Relaxed point defects in Hg2GeSiAs4 (I-4)

Each is one defect in a periodic cell, named by the atoms that it adds and removes. Nearby atoms may have rearranged, and its site needn't be the most stable one. Unless it was free, the lattice is the bulk crystal's, which may come from another functional.

Hg in place of one Ge atom (As24Ge5Hg13Si6, charge -2), relaxed in r2SCAN+rVV10:
48
Lattice="2.9583 -8.8748 -5.5764 2.9583 8.8748 -5.5764 8.8748 -2.9583 5.5764" pbc="T T T"
Hg 5.928 -0.037 -11.022
Hg 5.945 -2.952 -8.436
As 7.529 -1.344 -7.185
As 4.331 1.302 -7.163
As 4.418 -4.633 -7.047
Hg 5.922 -0.059 -5.652
Ge 5.919 -5.941 -5.615
Hg 8.804 -2.947 -5.613
Ge 11.779 -0.015 -5.62
Hg 3.025 2.799 -5.562
Ge 5.935 5.859 -5.61
Hg 3.051 -3.018 -5.489
Hg 8.899 2.84 -5.404
As 7.154 -4.398 -4.166
As 10.405 -1.455 -4.197
As 4.654 4.355 -4.18
As 4.644 -7.4 -4.126
As 13.02 -4.377 -4.113
As 4.578 -1.565 -4.029
As 7.2 1.5 -4.022
Si 5.972 -8.939 -2.902
Si 11.711 -2.867 -2.857
Hg 2.867 -5.827 -2.807
Si 5.836 -3.024 -2.763
Si 5.985 3.003 -2.781
Si 11.81 2.975 -2.776
Hg 8.852 -5.828 -2.724
Hg 2.95 -0.005 -2.721
Hg 8.955 0.159 -2.679
As 7.336 -7.598 -1.474
As 7.423 -1.742 -1.515
As 10.419 -10.165 -1.387
As 4.508 -4.369 -1.358
As 10.451 -4.245 -1.386
As 1.429 -1.686 -1.383
As 4.516 1.697 -1.444
As 7.369 4.297 -1.39
As 10.486 1.713 -1.281
Hg 6.055 -0.012 -0.117
Ge 8.876 -2.99 -0.014
Ge 8.86 2.982 -0.008
As 4.319 -1.435 1.281
As 10.062 -7.32 1.362
As 7.556 1.485 1.436
As 7.575 -4.445 1.458
As 10.127 -1.462 1.452
Hg 5.897 -2.886 2.796
Si 8.846 0.011 2.768

Hg in place of one Ge atom (As24Ge5Hg13Si6, charge -1, atomic moments summing to 0.6 μB), relaxed in r2SCAN+rVV10:
48
Lattice="2.9583 -8.8748 -5.5764 2.9583 8.8748 -5.5764 8.8748 -2.9583 5.5764" pbc="T T T"
Hg 5.934 -0.021 -11.042
Hg 5.906 -3.004 -8.462
As 7.47 -1.329 -7.241
As 4.36 1.312 -7.207
As 4.409 -4.637 -7.029
Ge 5.931 -5.932 -5.612
Hg 8.773 -2.891 -5.638
Hg 5.922 -0.036 -5.602
Ge 11.788 -0.018 -5.622
Hg 3.037 2.789 -5.563
Ge 5.937 5.865 -5.596
Hg 3.041 -3.007 -5.494
Hg 8.907 2.852 -5.43
As 7.167 -4.376 -4.178
As 10.425 -1.462 -4.196
As 4.667 4.337 -4.178
As 4.645 -7.389 -4.139
As 13.042 -4.383 -4.131
As 4.566 -1.562 -4.028
As 7.221 1.531 -4.018
Si 5.969 -8.916 -2.907
Si 11.719 -2.905 -2.854
Hg 2.895 -5.796 -2.838
Si 5.847 -3.015 -2.759
Si 11.809 2.964 -2.755
Hg 8.839 -5.83 -2.744
Hg 2.942 -0.009 -2.707
Hg 8.948 0.118 -2.687
Si 5.975 2.999 -2.741
As 7.338 -7.593 -1.471
As 7.42 -1.74 -1.499
As 10.421 -10.169 -1.394
As 4.509 -4.356 -1.36
As 10.437 -4.259 -1.39
As 1.429 -1.694 -1.371
As 4.516 1.68 -1.425
As 7.371 4.317 -1.377
As 10.456 1.691 -1.291
Hg 6.052 -0.026 -0.092
Ge 8.885 -2.992 -0.001
Ge 8.846 2.976 0.011
As 4.316 -1.445 1.305
As 10.061 -7.314 1.361
As 7.552 1.476 1.449
As 7.582 -4.458 1.457
As 10.142 -1.465 1.453
Hg 5.912 -2.897 2.793
Si 8.853 0.008 2.772

Si in place of one Hg atom (As24Ge6Hg11Si7, charge +2), relaxed in r2SCAN+rVV10:
48
Lattice="2.9583 -8.8748 -5.5764 2.9583 8.8748 -5.5764 8.8748 -2.9583 5.5764" pbc="T T T"
Si 8.815 -0.07 -8.388
Hg 5.973 -2.896 -8.335
Hg 5.87 3.008 -8.339
As 4.411 -4.617 -7.058
As 4.422 1.287 -7.01
As 7.468 -1.333 -6.911
Ge 5.871 -5.964 -5.668
Ge 5.894 -0.026 -5.589
Ge 11.806 -0.047 -5.55
Hg 3.015 2.94 -5.553
Hg 8.899 2.905 -5.551
Ge 5.901 5.938 -5.555
Hg 8.885 -3.095 -5.486
Hg 2.996 -3 -5.549
As 13.248 -4.314 -4.254
As 4.468 -7.523 -4.242
As 7.164 1.511 -4.179
As 7.088 -4.478 -4.137
As 4.573 -1.492 -4.131
As 10.488 -1.514 -4.127
As 4.614 4.427 -4.136
Si 5.859 -2.96 -2.815
Si 11.872 -2.905 -2.845
Hg 8.809 0.045 -2.77
Hg 2.961 0.091 -2.758
Si 5.905 2.954 -2.811
Hg 8.862 5.891 -2.784
Hg 8.835 -5.848 -2.737
As 7.365 -7.63 -1.483
As 10.485 -4.275 -1.476
As 7.352 -1.701 -1.458
As 10.431 1.628 -1.45
As 10.484 -10.274 -1.366
As 4.446 -4.237 -1.416
As 1.346 -1.543 -1.363
As 4.532 1.644 -1.384
As 7.369 4.215 -1.426
Ge 8.922 -2.976 -0.103
Ge 8.937 2.93 -0.068
Hg 6.052 0.002 0.066
As 10.13 -7.331 1.419
As 7.581 -4.428 1.356
As 10.174 -1.464 1.362
As 4.267 -1.427 1.424
As 7.63 1.513 1.504
Si 8.934 -0.036 2.748
Si 8.801 -5.873 2.756
Si 8.867 -2.959 5.554

Ge in place of one Hg atom (As24Ge7Hg11Si6, charge +2), relaxed in r2SCAN+rVV10:
48
Lattice="2.9583 -8.8748 -5.5764 2.9583 8.8748 -5.5764 8.8748 -2.9583 5.5764" pbc="T T T"
Si 8.831 -0.062 -8.383
Hg 5.98 -2.911 -8.331
Hg 5.859 3.019 -8.327
As 4.412 -4.624 -7.052
As 4.419 1.281 -7.013
As 7.47 -1.327 -6.922
Ge 5.885 -5.96 -5.663
Ge 5.898 -0.026 -5.593
Ge 11.802 -0.037 -5.554
Hg 3.011 2.933 -5.554
Ge 5.908 5.925 -5.565
Hg 8.892 -3.078 -5.496
Hg 3.001 -3.002 -5.549
Hg 8.901 2.904 -5.548
As 4.508 -7.479 -4.198
As 13.206 -4.359 -4.214
As 7.167 1.51 -4.179
As 7.101 -4.463 -4.145
As 4.578 -1.491 -4.135
As 10.491 -1.509 -4.128
As 4.616 4.421 -4.144
Si 5.864 -2.957 -2.817
Si 11.856 -2.913 -2.837
Hg 8.813 0.046 -2.768
Hg 2.972 0.102 -2.767
Si 5.906 2.954 -2.814
Si 11.761 2.989 -2.825
Hg 8.855 5.887 -2.792
Hg 8.836 -5.837 -2.741
As 7.37 -7.622 -1.479
As 10.475 -4.273 -1.459
As 7.354 -1.699 -1.458
As 10.445 -10.241 -1.395
As 4.46 -4.242 -1.415
As 1.389 -1.58 -1.405
As 4.538 1.645 -1.385
As 10.427 1.63 -1.442
As 7.365 4.217 -1.429
Ge 8.913 -2.974 -0.093
Ge 8.918 2.926 -0.066
Hg 6.043 -0.01 0.066
As 10.128 -7.334 1.413
As 7.58 -4.432 1.364
As 10.164 -1.461 1.369
As 4.26 -1.434 1.419
As 7.614 1.51 1.497
Si 8.923 -0.024 2.746
Ge 8.87 -2.964 5.56

As in place of one Ge atom (As49Ge11Hg24Si12, charge +1), relaxed in r2SCAN+rVV10:
96
Lattice="-8.8748 -8.8748 -5.5764 8.8748 -8.8748 -5.5764 5.9165 -5.9165 11.1529" pbc="T T T"
As 1.666 -16.305 -9.748
Hg 0.049 -14.733 -8.405
As 1.525 -19.067 -7.01
As -4.399 -13.121 -6.994
As 1.537 -13.107 -6.983
Hg -2.95 -14.793 -5.561
Hg 2.988 -14.808 -5.599
Ge 0.004 -11.834 -5.573
Ge 5.91 -11.846 -5.576
Hg -2.957 -8.894 -5.56
Hg 2.972 -8.888 -5.574
As 4.639 -19.265 -4.163
As 1.274 -10.307 -4.156
As 7.184 -10.309 -4.172
As -1.288 -7.423 -4.155
As 1.304 -16.244 -4.131
As -1.289 -13.334 -4.147
As 4.621 -13.343 -4.144
As -4.663 -10.318 -4.136
As 4.633 -7.421 -4.134
Si -0.024 -14.788 -2.785
Si 5.909 -14.794 -2.791
Hg -2.951 -11.798 -2.779
Hg 2.951 -11.809 -2.795
Hg 8.831 -11.835 -2.817
Si -0.005 -8.863 -2.787
Si 5.907 -8.89 -2.785
Si -5.926 -8.846 -2.785
Hg -2.947 -5.88 -2.804
Hg 2.944 -5.896 -2.784
Hg 2.991 -17.782 -2.749
As 1.456 -13.527 -1.452
As 7.378 -7.564 -1.467
As 4.486 -21.99 -1.424
As -1.425 -16.079 -1.398
As 4.483 -16.079 -1.418
As 7.362 -13.526 -1.431
As -1.423 -10.156 -1.416
As 4.48 -10.165 -1.413
As -4.451 -7.59 -1.45
As 1.45 -7.595 -1.434
As -1.432 -4.242 -1.412
Hg 5.928 -17.773 0.002
Ge 2.96 -14.801 -0.002
Ge 8.872 -14.808 -0.002
Hg 0.014 -11.858 -0.004
Hg 5.927 -11.856 -0.01
Ge -2.954 -8.878 -0.007
Ge 2.951 -8.884 -0.001
As 8.873 -8.881 0
Hg 0.01 -5.934 0.006
Ge 2.952 -2.96 0.002
As 4.226 -19.191 1.426
As 1.679 -16.3 1.432
As 7.584 -16.305 1.427
As -1.682 -13.28 1.416
As 4.24 -13.282 1.42
As 10.144 -13.29 1.426
As 1.667 -10.39 1.422
As -1.686 -7.362 1.42
As 4.212 -7.342 1.408
As 1.664 -4.461 1.43
As 7.557 -10.365 1.461
Si 2.955 -17.745 2.803
Si 8.879 -17.741 2.79
Hg 0.004 -14.769 2.785
Hg 5.915 -14.787 2.794
Hg 11.842 -14.781 2.798
Si -2.953 -11.832 2.787
Si 2.955 -11.836 2.78
Si 8.892 -11.83 2.792
Hg 0.001 -8.859 2.786
Hg 5.866 -8.796 2.83
Si 2.944 -5.905 2.799
As 10.33 -16.468 4.144
As 7.444 -13.112 4.146
As -1.504 -10.553 4.136
As 4.412 -10.564 4.129
As 4.418 -4.635 4.13
As 4.406 -16.469 4.154
As 1.532 -13.122 4.157
As 10.321 -10.556 4.164
As 1.526 -7.209 4.159
Ge 0.005 -11.837 5.565
Ge 5.919 -11.84 5.57
Ge 11.839 -11.848 5.581
Hg 2.974 -8.901 5.576
Hg 8.884 -8.894 5.613
Ge 5.91 -5.922 5.58
Hg 2.984 -3.01 5.612
As 1.27 -10.316 6.993
As 7.18 -10.321 7.001
As 4.624 -7.428 7.001
Si 5.906 -8.87 8.368
As 7.375 -7.598 9.704
Hg 5.93 -5.942 11.127
